Relaxed crystal structures

AuBi2 (Pa-3), relaxed in r2SCAN:
{"group": "Pa-3", "cell": {"a": 6.976}, "sites": [["Au", "4a", 0, 0, 0], ["Bi", "8c", 0.3727, 0.3727, 0.3727]]}

RhPo2 (Pa-3), relaxed in r2SCAN:
{"group": "Pa-3", "cell": {"a": 6.75}, "sites": [["Rh", "4a", 0, 0, 0], ["Po", "8c", 0.3679, 0.3679, 0.3679]]}

AgSb2 (Pa-3), relaxed in r2SCAN:
{"group": "Pa-3", "cell": {"a": 6.767}, "sites": [["Ag", "4a", 0, 0, 0], ["Sb", "8c", 0.3774, 0.3774, 0.3774]]}

LiTe2 (Pa-3), relaxed in PBE:
{"group": "Pa-3", "cell": {"a": 6.944}, "sites": [["Li", "4a", 0, 0, 0], ["Te", "8c", 0.3861, 0.3861, 0.3861]]}

AgPo2 (Pa-3), relaxed in r2SCAN:
{"group": "Pa-3", "cell": {"a": 7.201}, "sites": [["Ag", "4a", 0, 0, 0], ["Po", "8c", 0.3819, 0.3819, 0.3819]]}

CoTe2 (Pa-3), relaxed in r2SCAN:
{"group": "Pa-3", "cell": {"a": 6.375}, "sites": [["Co", "4a", 0, 0, 0], ["Te", "8c", 0.3704, 0.3704, 0.3704]]}

PtPb2 (Pa-3), relaxed in PBE:
{"group": "Pa-3", "cell": {"a": 6.856}, "sites": [["Pt", "4a", 0, 0, 0], ["Pb", "8c", 0.3632, 0.3632, 0.3632]]}

PtGe2 (Pa-3), relaxed in PBE:
{"group": "Pa-3", "cell": {"a": 6.125}, "sites": [["Pt", "4a", 0, 0, 0], ["Ge", "8c", 0.3782, 0.3782, 0.3782]]}

PdPb2 (Pa-3), relaxed in PBE:
{"group": "Pa-3", "cell": {"a": 6.849}, "sites": [["Pd", "4a", 0, 0, 0], ["Pb", "8c", 0.3597, 0.3597, 0.3597]]}

AgTe2 (Pnnm), relaxed in r2SCAN:
{"group": "Pnnm", "cell": {"a": 5.733, "b": 7.173, "c": 4.297}, "sites": [["Ag", "2a", 0, 0, 0], ["Te", "4g", 0.1864, 0.3837, 0]]}

AgTe2 (C2/m), relaxed in r2SCAN:
{"group": "C2/m", "cell": {"a": 7.793, "b": 4.193, "c": 5.138, "beta": 90.49}, "sites": [["Ag", "2a", 0, 0, 0], ["Te", "4i", 0.7077, 0, 0.2874]]}
